Relaxed structures: F-43m Li2AgSb(110) on I-42d CuGaS2(101)

3 cells of Li2AgSb(110) on 3 of CuGaS2(101), with [001] along [11-1]; the film is strained by +3.9% and −2.2% in the plane and +0.8% along its normal. The learned potential PET-MAD placed the film on the substrate, for up to three pairs of terminations. DFT then relaxed up to 6 Å on each side of the interface, with the rest of the substrate held and the rest of the film rigid, and the same atoms of each slab alone.

The interface (30 Ag, 30 Cu, 30 Ga, 60 Li, 60 S and 30 Sb atoms), relaxed in r2SCAN+rVV10:
240
Lattice="-2.6528 5.8653 0 -13.2638 -5.8653 0 0 0 60.48" pbc="T T F"
S -12.258 1.563 7.238
S -6.952 1.563 7.238
S -1.647 1.563 7.238
Cu -13.337 -5.598 7.792
Cu -10.684 0.267 7.792
Cu -5.378 0.267 7.792
Cu -13.569 -3.011 8.444
Cu -8.263 -3.011 8.444
Cu -5.611 2.854 8.444
S -14.495 -0.915 8.744
S -9.19 -0.915 8.744
S -3.884 -0.915 8.744
Ga -13.179 0.956 9.195
Ga -7.873 0.956 9.195
Ga -2.568 0.956 9.195
S -11.903 -3.18 9.901
S -9.251 2.685 9.901
S -3.945 2.685 9.901
Ga -10.619 -1.379 10.49
Ga -5.313 -1.379 10.49
Ga -2.66 4.486 10.49
S -11.946 0.38 11.075
S -6.64 0.38 11.075
S -1.335 0.38 11.075
Cu -13.263 -3.727 11.652
Cu -10.61 2.138 11.652
Cu -5.305 2.138 11.652
S -14.588 -1.967 12.251
S -9.282 -1.967 12.251
S -6.629 3.899 12.251
Cu -13.264 -0.2 12.843
Cu -7.958 -0.2 12.843
Cu -2.653 -0.2 12.843
S -11.937 -4.301 13.432
S -9.285 1.565 13.432
S -3.979 1.565 13.432
Ga -10.611 -2.533 14.026
Ga -7.958 3.332 14.026
Ga -2.653 3.332 14.026
S -11.94 -0.767 14.617
S -6.634 -0.767 14.617
S -3.982 5.098 14.617
Ga -13.264 -4.866 15.209
Ga -10.611 0.999 15.209
Ga -5.306 0.999 15.209
S -9.285 -3.099 15.802
S -6.632 2.767 15.802
S -1.326 2.767 15.802
Cu -13.264 -1.333 16.392
Cu -7.958 -1.333 16.392
Cu -5.306 4.532 16.392
S -14.588 0.433 16.983
S -9.282 0.433 16.983
S -3.977 0.433 16.983
Cu -10.611 -3.666 17.575
Cu -7.958 2.199 17.575
Cu -2.653 2.199 17.575
S -11.937 -1.901 18.164
S -6.632 -1.901 18.164
S -3.979 3.964 18.164
Ga -10.611 -0.134 18.758
Ga -5.306 -0.134 18.758
Ga -2.653 5.732 18.758
S -11.94 1.633 19.349
S -6.634 1.633 19.349
S -1.329 1.633 19.349
Ga -13.264 -2.466 19.941
Ga -7.958 -2.466 19.941
Ga -5.306 3.399 19.941
S -14.59 -0.699 20.534
S -9.285 -0.699 20.534
S -3.979 -0.699 20.534
Cu -13.264 1.066 21.124
Cu -7.958 1.066 21.124
Cu -2.653 1.066 21.124
S -11.935 -3.033 21.715
S -9.282 2.832 21.715
S -3.977 2.832 21.715
Cu -10.611 -1.267 22.307
Cu -5.306 -1.267 22.307
Cu -2.653 4.599 22.307
S -11.937 0.499 22.896
S -6.632 0.499 22.896
S -1.326 0.499 22.896
Ga -13.264 -3.599 23.49
Ga -10.611 2.266 23.49
Ga -5.306 2.266 23.49
S -14.593 -1.833 24.081
S -9.287 -1.833 24.081
S -6.634 4.032 24.081
Ga -13.227 -0.094 24.698
Ga -2.658 -0.05 24.656
Ga -7.979 -0.048 24.651
S -11.908 -4.183 25.247
S -9.322 1.696 25.275
S -4.003 1.692 25.286
Cu -8.023 3.481 25.817
Cu -10.58 -2.444 25.856
Cu -2.639 3.433 25.874
S -6.652 -0.591 26.414
S -3.965 5.231 26.388
S -11.854 -0.654 26.464
Cu -13.178 -4.774 27.057
Cu -10.648 1.207 27.09
Cu -5.315 1.156 27.106
S -1.316 2.794 27.606
S -6.76 2.869 27.61
S -9.316 -2.888 27.711
Ga -5.415 4.631 28.045
Ga -8.063 -1.031 28.139
Ga -13.178 -1.411 28.191
S -14.281 0.515 28.675
S -3.935 0.567 28.837
S -9.27 0.764 28.884
Ga -10.335 -3.704 29.65
Ga -7.969 2.651 29.573
Ga -2.416 2.245 29.694
S -3.996 4.046 29.664
Li -0.291 0.25 29.809
S -6.779 -1.471 29.926
S -12.085 -2.183 30.103
Li -10.555 -0.435 30.453
Li -5.589 0.51 30.581
Li -2.557 -0.462 31.278
Li -13.833 -3.517 31.789
Sb -11.677 1.555 31.978
Sb -6.818 3.029 31.976
Li -7.3 -2.09 32.108
Ag -3.757 2.888 32.25
Ag -12.944 -0.92 32.289
Ag -8.851 1.082 32.278
Sb -15.712 -0.446 32.372
Li -10.718 -0.205 34.063
Li -6.093 1.596 34.118
Li -13.683 0.685 34.164
Ag -4.976 -1.099 34.263
Li -1.738 3.736 34.336
Li -4.569 4.477 34.289
Ag -9.386 -2.958 34.414
Sb -7.87 -0.593 34.401
Sb -3.355 1.251 34.429
Sb -12.222 -2.535 34.47
Li -9.016 2.402 34.523
Ag -0.529 1.033 34.551
Li -11.744 -4.091 36.731
Li -7.323 -2.136 36.731
Li -10.194 -1.648 36.731
Ag -13.075 -1.149 36.732
Li -2.902 -0.181 36.731
Li -5.773 0.307 36.731
Ag -8.654 0.806 36.732
Sb -11.519 1.28 36.732
Li -1.352 2.262 36.731
Ag -4.232 2.761 36.732
Sb -7.097 3.235 36.732
Sb -2.676 5.19 36.732
Ag -9.538 -3.105 39.079
Sb -12.403 -2.63 39.078
Ag -5.117 -1.149 39.079
Sb -7.982 -0.675 39.078
Li -10.86 -0.181 39.078
Li -13.731 0.307 39.078
Ag -0.695 0.806 39.079
Sb -3.56 1.28 39.078
Li -6.439 1.774 39.078
Li -9.31 2.262 39.078
Li -2.018 3.729 39.078
Li -4.889 4.217 39.078
Li -11.744 -4.091 41.424
Li -7.323 -2.136 41.424
Li -10.194 -1.648 41.424
Ag -13.075 -1.149 41.425
Li -2.902 -0.181 41.424
Li -5.773 0.307 41.424
Ag -8.654 0.806 41.425
Sb -11.519 1.28 41.425
Li -1.352 2.262 41.424
Ag -4.232 2.761 41.425
Sb -7.097 3.235 41.425
Sb -2.676 5.19 41.425
Ag -9.538 -3.105 43.772
Sb -12.403 -2.63 43.772
Ag -5.117 -1.149 43.772
Sb -7.982 -0.675 43.772
Li -10.86 -0.181 43.771
Li -13.731 0.307 43.771
Ag -0.695 0.806 43.772
Sb -3.56 1.28 43.772
Li -6.439 1.774 43.771
Li -9.31 2.262 43.771
Li -2.018 3.729 43.771
Li -4.889 4.217 43.771
Li -11.744 -4.091 46.118
Li -7.323 -2.136 46.118
Li -10.194 -1.648 46.118
Ag -13.075 -1.149 46.119
Li -2.902 -0.181 46.118
Li -5.773 0.307 46.118
Ag -8.654 0.806 46.119
Sb -11.519 1.28 46.118
Li -1.352 2.262 46.118
Ag -4.232 2.761 46.119
Sb -7.097 3.235 46.118
Sb -2.676 5.19 46.118
Ag -9.538 -3.105 48.465
Sb -12.403 -2.63 48.465
Ag -5.117 -1.149 48.465
Sb -7.982 -0.675 48.465
Li -10.86 -0.181 48.464
Li -13.731 0.307 48.465
Ag -0.695 0.806 48.465
Sb -3.56 1.28 48.465
Li -6.439 1.774 48.464
Li -9.31 2.262 48.465
Li -2.018 3.729 48.464
Li -4.889 4.217 48.465
Li -10.235 -1.557 50.688
Li -5.814 0.398 50.688
Li -1.393 2.354 50.688
Li -11.793 -3.988 50.831
Li -7.371 -2.033 50.831
Ag -13.042 -1.215 50.841
Li -2.95 -0.078 50.831
Ag -8.62 0.74 50.841
Ag -4.199 2.695 50.841
Sb -11.495 1.24 50.857
Sb -7.073 3.195 50.857
Sb -2.652 5.15 50.857
Ag -9.635 -2.897 52.882
Ag -5.214 -0.942 52.882
Ag -0.793 1.013 52.882
Li -13.779 0.414 52.995
Li -9.358 2.369 52.995
Li -4.937 4.325 52.995
Li -10.763 -0.376 53.217
Li -6.342 1.579 53.217
Li -1.92 3.534 53.217
Sb -12.403 -2.624 53.285
Sb -7.981 -0.668 53.285
Sb -3.56 1.287 53.285

The strained slab of F-43m Li2AgSb(110) alone (30 Ag, 60 Li and 30 Sb atoms), relaxed in r2SCAN+rVV10:
120
Lattice="-2.6528 5.8653 0 -13.2638 -5.8653 0 0 0 34.56" pbc="T T F"
Sb -11.47 1.305 6.59
Sb -7.049 3.256 6.587
Sb -2.624 5.216 6.595
Li -11.592 -4.27 6.655
Li -7.172 -2.312 6.662
Li -2.754 -0.358 6.667
Li -10.178 -1.536 6.906
Li -5.758 0.429 6.896
Li -1.322 2.375 6.902
Ag -13.11 -0.922 7.012
Ag -8.695 1.028 7.003
Ag -4.273 2.99 7.006
Ag -9.529 -3.21 9.037
Sb -12.392 -2.687 9.032
Ag -5.113 -1.257 9.032
Sb -7.974 -0.731 9.03
Li -10.946 -0.099 9.049
Ag -0.692 0.698 9.04
Sb -3.552 1.224 9.029
Li -6.523 1.854 9.046
Li -2.103 3.803 9.045
Li -13.827 0.358 9.195
Li -9.403 2.312 9.199
Li -4.982 4.272 9.201
Li -11.73 -4.099 11.419
Li -7.308 -2.144 11.419
Li -10.18 -1.656 11.419
Ag -13.06 -1.158 11.42
Li -2.887 -0.189 11.419
Li -5.758 0.299 11.419
Ag -8.639 0.798 11.42
Sb -11.504 1.272 11.42
Li -1.337 2.254 11.419
Ag -4.218 2.753 11.42
Sb -7.083 3.227 11.42
Sb -2.661 5.182 11.42
Ag -9.523 -3.113 13.767
Sb -12.388 -2.638 13.766
Ag -5.102 -1.158 13.767
Sb -7.967 -0.683 13.766
Li -10.845 -0.189 13.766
Li -13.717 0.299 13.766
Ag -0.681 0.797 13.767
Sb -3.546 1.272 13.766
Li -6.424 1.766 13.766
Li -9.295 2.254 13.766
Li -2.003 3.721 13.766
Li -4.874 4.209 13.766
Li -11.73 -4.099 16.112
Li -7.308 -2.144 16.112
Li -10.18 -1.656 16.112
Ag -13.06 -1.158 16.113
Li -2.887 -0.189 16.112
Li -5.758 0.299 16.112
Ag -8.639 0.798 16.113
Sb -11.504 1.272 16.113
Li -1.337 2.254 16.112
Ag -4.218 2.753 16.113
Sb -7.083 3.227 16.113
Sb -2.661 5.182 16.113
Ag -9.523 -3.113 18.46
Sb -12.388 -2.638 18.46
Ag -5.102 -1.158 18.46
Sb -7.967 -0.683 18.46
Li -10.845 -0.189 18.459
Li -13.717 0.299 18.459
Ag -0.681 0.797 18.46
Sb -3.546 1.272 18.46
Li -6.424 1.766 18.459
Li -9.295 2.254 18.459
Li -2.003 3.721 18.459
Li -4.874 4.209 18.459
Li -11.73 -4.099 20.806
Li -7.308 -2.144 20.806
Li -10.18 -1.656 20.806
Ag -13.06 -1.158 20.807
Li -2.887 -0.189 20.806
Li -5.758 0.299 20.806
Ag -8.639 0.798 20.807
Sb -11.504 1.272 20.806
Li -1.337 2.254 20.806
Ag -4.218 2.753 20.807
Sb -7.083 3.227 20.806
Sb -2.661 5.182 20.806
Ag -9.523 -3.113 23.153
Sb -12.388 -2.638 23.153
Ag -5.102 -1.158 23.153
Sb -7.967 -0.683 23.153
Li -10.845 -0.189 23.152
Li -13.717 0.299 23.153
Ag -0.681 0.797 23.153
Sb -3.546 1.272 23.153
Li -6.424 1.766 23.152
Li -9.295 2.254 23.153
Li -2.003 3.721 23.152
Li -4.874 4.209 23.153
Li -10.22 -1.565 25.376
Li -5.799 0.39 25.376
Li -1.378 2.345 25.376
Li -11.778 -3.996 25.518
Li -7.357 -2.041 25.518
Ag -13.027 -1.224 25.529
Li -2.936 -0.086 25.518
Ag -8.606 0.732 25.529
Sb -11.48 1.232 25.545
Ag -4.184 2.687 25.529
Sb -7.059 3.187 25.545
Sb -2.638 5.142 25.545
Ag -9.621 -2.906 27.569
Ag -5.199 -0.951 27.569
Ag -0.778 1.005 27.569
Li -13.765 0.406 27.683
Li -9.343 2.361 27.683
Li -4.922 4.316 27.683
Li -10.748 -0.385 27.905
Li -6.327 1.571 27.905
Li -1.906 3.526 27.905
Sb -12.388 -2.632 27.973
Sb -7.967 -0.677 27.973
Sb -3.545 1.279 27.973

The interface (30 Ag, 30 Cu, 30 Ga, 60 Li, 60 S and 30 Sb atoms), relaxed in r2SCAN+rVV10:
240
Lattice="-2.6528 5.8653 0 -13.2638 -5.8653 0 0 0 60.48" pbc="T T F"
S -14.59 -0.834 7.219
S -9.284 -0.834 7.219
S -3.979 -0.834 7.219
S -11.998 -3.13 8.207
S -9.345 2.735 8.207
S -4.04 2.735 8.207
Ga -13.644 0.771 8.345
Ga -8.339 0.771 8.345
Ga -3.034 0.771 8.345
Ga -10.619 -1.472 8.899
Ga -5.313 -1.472 8.899
Ga -2.661 4.394 8.899
S -11.863 0.371 9.628
S -6.557 0.371 9.628
S -1.252 0.371 9.628
Cu -13.165 -3.69 10.088
Cu -10.512 2.175 10.088
Cu -5.207 2.175 10.088
S -14.603 -1.992 10.729
S -9.297 -1.992 10.729
S -6.644 3.873 10.729
Cu -13.297 -0.219 11.31
Cu -7.991 -0.219 11.31
Cu -2.686 -0.22 11.31
S -11.937 -4.296 11.922
S -9.284 1.569 11.922
S -3.979 1.569 11.922
Ga -10.611 -2.533 12.511
Ga -7.958 3.332 12.511
Ga -2.653 3.332 12.511
S -11.94 -0.767 13.103
S -6.634 -0.767 13.103
S -3.982 5.098 13.103
Ga -13.264 -4.866 13.694
Ga -10.611 0.999 13.694
Ga -5.306 0.999 13.694
S -9.285 -3.099 14.288
S -6.632 2.767 14.288
S -1.326 2.767 14.288
Cu -13.264 -1.333 14.877
Cu -7.958 -1.333 14.877
Cu -5.306 4.532 14.877
S -14.588 0.433 15.469
S -9.282 0.433 15.469
S -3.977 0.433 15.469
Cu -10.611 -3.666 16.06
Cu -7.958 2.199 16.06
Cu -2.653 2.199 16.06
S -11.937 -1.901 16.649
S -6.632 -1.901 16.649
S -3.979 3.964 16.649
Ga -10.611 -0.134 17.243
Ga -5.306 -0.134 17.243
Ga -2.653 5.732 17.243
S -11.94 1.633 17.835
S -6.634 1.633 17.835
S -1.329 1.633 17.835
Ga -13.264 -2.466 18.426
Ga -7.958 -2.466 18.426
Ga -5.306 3.399 18.426
S -14.59 -0.699 19.02
S -9.285 -0.699 19.02
S -3.979 -0.699 19.02
Cu -13.264 1.066 19.609
Cu -7.958 1.066 19.609
Cu -2.653 1.066 19.609
S -11.935 -3.033 20.201
S -9.282 2.832 20.201
S -3.977 2.832 20.201
Cu -10.611 -1.267 20.792
Cu -5.306 -1.267 20.792
Cu -2.653 4.599 20.792
S -11.937 0.499 21.381
S -6.632 0.499 21.381
S -1.326 0.499 21.381
Ga -13.264 -3.599 21.975
Ga -10.611 2.266 21.975
Ga -5.306 2.266 21.975
S -14.593 -1.833 22.567
S -9.287 -1.833 22.567
S -6.634 4.032 22.567
Ga -13.264 -0.067 23.158
Ga -7.958 -0.067 23.158
Ga -2.653 -0.067 23.158
S -11.937 -4.165 23.752
S -9.285 1.701 23.752
S -3.979 1.701 23.752
Cu -10.611 -2.4 24.341
Cu -7.958 3.466 24.341
Cu -2.653 3.466 24.341
S -11.929 -0.653 24.942
S -6.564 -0.597 24.887
S -4.011 5.23 24.942
Cu -13.298 -4.742 25.515
Cu -10.544 1.065 25.573
Cu -5.281 1.178 25.56
S -9.201 -2.984 26.051
S -1.4 2.864 26.096
S -6.601 2.969 26.104
Ga -13.269 -1.316 26.693
Ga -7.813 -1.277 26.658
Ga -2.743 -1.05 26.723
S -14.546 0.512 27.195
S -9.047 0.56 27.256
S -4.116 0.626 27.445
Ga -10.48 -3.659 27.825
Ga -2.765 2.439 27.919
Ga -7.779 2.379 27.958
S -11.835 -1.906 28.408
Cu -10.748 0.009 28.444
S -6.546 -1.744 28.518
S -4.1 4.264 28.549
Cu -0.331 0.41 28.577
Cu -5.156 0.014 29.588
S -12.005 1.409 29.553
S -1.476 2.013 29.667
Cu -7.87 -2.866 29.912
S -6.709 1.807 29.87
Cu -5.918 3.988 29.989
Li -8.227 -0.162 30.08
Cu -12.705 -2.932 30.165
Li -1.244 -0.196 30.909
Li -8.137 2.947 31.77
Sb -3.814 -0.363 31.919
Li -12.214 1.301 31.931
Sb -12.523 -4.45 32.193
Sb -8.219 -2.065 32.234
Ag -11.115 -1.988 32.161
Li -14.04 -1.28 32.159
Li -5.026 2.647 32.177
Ag -2.173 1.921 32.337
Ag -6.506 0.093 32.373
Li -8.65 -0.467 34.346
Sb -2.71 3.734 34.332
Li -10.019 -3.097 34.437
Li -13.009 -2.705 34.409
Li -5.719 -1.352 34.424
Sb -11.51 -0.249 34.352
Li -1.074 0.624 34.379
Li -4.152 1.183 34.398
Sb -7.064 1.839 34.418
Ag -9.922 2.161 34.407
Ag -5.5 4.21 34.474
Ag -14.224 0.247 34.578
Sb -12.575 -4.199 36.758
Sb -8.154 -2.244 36.758
Ag -11.019 -1.769 36.758
Li -13.899 -1.27 36.757
Sb -3.733 -0.288 36.758
Ag -6.598 0.186 36.758
Li -9.478 0.685 36.757
Li -12.35 1.173 36.757
Ag -2.176 2.141 36.758
Li -5.057 2.64 36.757
Li -7.928 3.128 36.757
Li -3.507 5.083 36.757
Li -10.363 -3.225 39.104
Li -13.234 -2.738 39.104
Li -5.941 -1.27 39.104
Li -8.812 -0.783 39.104
Sb -11.691 -0.288 39.105
Ag -14.556 0.186 39.105
Li -1.52 0.685 39.104
Li -4.391 1.173 39.104
Sb -7.27 1.667 39.105
Ag -10.135 2.141 39.105
Sb -2.849 3.622 39.105
Ag -5.713 4.096 39.105
Sb -12.575 -4.199 41.451
Sb -8.154 -2.244 41.451
Ag -11.019 -1.769 41.452
Li -13.899 -1.27 41.451
Sb -3.733 -0.288 41.451
Ag -6.598 0.186 41.452
Li -9.478 0.685 41.451
Li -12.35 1.173 41.451
Ag -2.176 2.141 41.452
Li -5.057 2.64 41.451
Li -7.928 3.128 41.451
Li -3.507 5.083 41.451
Li -10.363 -3.225 43.798
Li -13.234 -2.738 43.797
Li -5.941 -1.27 43.798
Li -8.812 -0.783 43.797
Sb -11.691 -0.288 43.798
Ag -14.556 0.186 43.798
Li -1.52 0.685 43.798
Li -4.391 1.173 43.797
Sb -7.27 1.667 43.798
Ag -10.135 2.141 43.798
Sb -2.849 3.622 43.798
Ag -5.713 4.096 43.798
Sb -12.575 -4.199 46.145
Sb -8.154 -2.244 46.145
Ag -11.019 -1.769 46.145
Li -13.899 -1.27 46.144
Sb -3.733 -0.288 46.145
Ag -6.598 0.186 46.145
Li -9.478 0.685 46.144
Li -12.35 1.173 46.144
Ag -2.176 2.141 46.145
Li -5.057 2.64 46.144
Li -7.928 3.128 46.144
Li -3.507 5.083 46.144
Li -10.363 -3.225 48.491
Li -13.234 -2.738 48.491
Li -5.941 -1.27 48.491
Li -8.812 -0.783 48.491
Sb -11.691 -0.288 48.492
Ag -14.556 0.186 48.492
Li -1.52 0.685 48.491
Li -4.391 1.173 48.491
Sb -7.27 1.667 48.492
Ag -10.135 2.141 48.492
Sb -2.849 3.622 48.492
Ag -5.713 4.096 48.492
Li -13.859 -1.362 50.714
Li -9.438 0.593 50.714
Li -5.016 2.548 50.714
Sb -12.599 -4.159 50.883
Sb -8.178 -2.204 50.883
Ag -11.052 -1.703 50.868
Sb -3.757 -0.249 50.883
Ag -6.631 0.252 50.868
Li -12.301 1.07 50.857
Ag -2.21 2.207 50.868
Li -7.88 3.025 50.857
Li -3.459 4.98 50.857
Ag -14.459 -0.021 52.908
Ag -10.037 1.934 52.908
Ag -5.616 3.889 52.908
Li -10.315 -3.333 53.021
Li -5.893 -1.378 53.021
Li -1.472 0.577 53.021
Li -13.331 -2.542 53.243
Li -8.909 -0.587 53.243
Li -4.488 1.368 53.243
Sb -11.691 -0.295 53.312
Sb -7.27 1.66 53.312
Sb -2.849 3.615 53.312
